Relaxed structures from a DFT study of the etch step (*Ge)SiF3 + *Ge-F → *Ge + *Ge + SiF4(g) (SiF4 leaving, with a neighbour's F; once the site has reacted with 2 F2) on Si0.5Ge0.5(100)-(2×1), with one F on each dimer atom

They can include metastable forms and reference structures, such as a clean host or a free molecule. Learned potentials proposed many of the starting structures, and made any amorphous part.

A slab (F8Ge28H16Si27), relaxed in r2SCAN+rVV10 with the first 32 atoms held:
79
Lattice="11.0667 0 0 0 11.0667 0 0 0 25" pbc="T T F"
H 3.6 0.84 6.01
H 9.12 0.84 6.01
H 4.7 1.92 6.02
H 10.26 1.95 6.04
H 0.81 3.58 6.04
H 6.37 3.6 6.02
H 1.93 4.68 6.03
H 7.48 4.72 6.05
H 9.13 6.33 6.04
H 3.58 6.37 6
H 4.72 7.49 6.04
H 10.24 7.5 6.04
H 0.83 9.1 6.05
H 6.34 9.12 6.04
H 1.93 10.23 6.02
H 7.47 10.22 6.02
Ge 2.77 0 6.96
Ge 8.3 0 6.96
Si 0 2.77 6.96
Ge 5.53 2.77 6.96
Ge 2.77 5.53 6.96
Si 8.3 5.53 6.96
Si 0 8.3 6.96
Si 5.53 8.3 6.96
Si 1.38 1.38 8.34
Ge 6.92 1.38 8.34
Si 4.15 4.15 8.34
Ge 9.68 4.15 8.34
Si 1.38 6.92 8.34
Si 6.92 6.92 8.34
Ge 4.15 9.68 8.34
Ge 9.68 9.68 8.34
Si 2.749 2.778 9.665
Si 0.057 5.506 9.697
Ge 5.545 5.526 9.74
Ge 2.733 8.285 9.733
Si 8.239 8.322 9.669
Si 5.54 11.055 9.713
Ge 0.001 0.037 9.781
Ge 8.324 2.758 9.78
Ge 9.646 6.919 10.933
Ge 4.13 1.374 11.031
Si 1.402 4.095 11.092
Si 6.964 4.168 11.11
Si 1.389 9.674 11.1
Si 9.715 1.444 11.211
Ge 4.12 6.918 11.195
Ge 6.891 9.682 11.151
Ge 5.568 2.773 12.428
Si 8.358 5.574 12.39
Ge 11.023 8.25 12.396
Si 2.772 11.021 12.411
Ge 8.327 0.048 12.577
Si 0.061 2.797 12.565
Ge 2.702 5.467 12.598
Si 5.487 8.31 12.581
Si 1.432 1.286 13.832
Si 6.91 6.844 13.759
Si 9.775 9.697 13.83
Ge 9.963 4.519 13.881
Ge 0.983 6.634 13.934
Si 4.054 9.676 13.892
Ge 6.915 1.457 14.002
Ge 4.223 4.109 13.977
Ge 8.292 8.295 15.044
Ge 3.286 2.152 15.098
Ge 7.96 3.492 15.127
Si 6.078 5.125 15.118
Ge 2.086 8.675 15.082
Si 0.473 10.579 15.077
Si 5.025 0.407 15.168
F 7.187 9.364 15.88
F 9.109 7.413 16.297
F 5.742 5.594 16.602
F 0.089 10.985 16.569
F 5.279 0.091 16.702
F 2.791 2.529 16.727
F 2.583 8.402 16.728
F 8.28 3.068 16.783

A slab (F8Ge28H16Si27), relaxed in r2SCAN+rVV10 with the first 32 atoms held:
79
Lattice="11.0667 0 0 0 11.0667 0 0 0 25" pbc="T T F"
H 3.6 0.84 6.01
H 9.12 0.84 6.01
H 4.7 1.92 6.02
H 10.26 1.95 6.04
H 0.81 3.58 6.04
H 6.37 3.6 6.02
H 1.93 4.68 6.03
H 7.48 4.72 6.05
H 9.13 6.33 6.04
H 3.58 6.37 6
H 4.72 7.49 6.04
H 10.24 7.5 6.04
H 0.83 9.1 6.05
H 6.34 9.12 6.04
H 1.93 10.23 6.02
H 7.47 10.22 6.02
Ge 2.77 0 6.96
Ge 8.3 0 6.96
Si 0 2.77 6.96
Ge 5.53 2.77 6.96
Ge 2.77 5.53 6.96
Si 8.3 5.53 6.96
Si 0 8.3 6.96
Si 5.53 8.3 6.96
Si 1.38 1.38 8.34
Ge 6.92 1.38 8.34
Si 4.15 4.15 8.34
Ge 9.68 4.15 8.34
Si 1.38 6.92 8.34
Si 6.92 6.92 8.34
Ge 4.15 9.68 8.34
Ge 9.68 9.68 8.34
Si 2.748 2.779 9.665
Si 0.057 5.506 9.698
Ge 5.545 5.526 9.74
Ge 2.733 8.285 9.734
Si 8.24 8.321 9.669
Si 5.54 11.055 9.713
Ge 0.001 0.037 9.78
Ge 8.325 2.758 9.78
Ge 9.646 6.919 10.934
Ge 4.13 1.375 11.031
Si 1.402 4.096 11.092
Si 6.965 4.169 11.111
Si 1.388 9.674 11.1
Si 9.716 1.444 11.21
Ge 4.12 6.917 11.195
Ge 6.891 9.682 11.15
Ge 5.568 2.773 12.427
Si 8.36 5.574 12.392
Ge 11.024 8.25 12.398
Si 2.772 11.021 12.41
Ge 8.327 0.048 12.576
Si 0.06 2.797 12.565
Ge 2.702 5.468 12.6
Si 5.488 8.31 12.58
Si 1.431 1.286 13.83
Si 6.91 6.844 13.76
Si 9.774 9.697 13.83
Ge 9.966 4.521 13.883
Ge 0.982 6.632 13.937
Si 4.055 9.677 13.89
Ge 6.915 1.458 14.001
Ge 4.224 4.11 13.977
Ge 8.304 8.284 15.046
Ge 3.284 2.153 15.098
Ge 7.964 3.491 15.128
Si 6.08 5.123 15.119
Ge 2.087 8.674 15.08
Si 0.475 10.578 15.076
Si 5.024 0.408 15.167
F 7.219 9.331 15.931
F 9.151 7.371 16.258
F 5.744 5.592 16.603
F 0.09 10.984 16.568
F 5.285 0.085 16.698
F 2.785 2.529 16.726
F 2.588 8.406 16.725
F 8.288 3.064 16.781
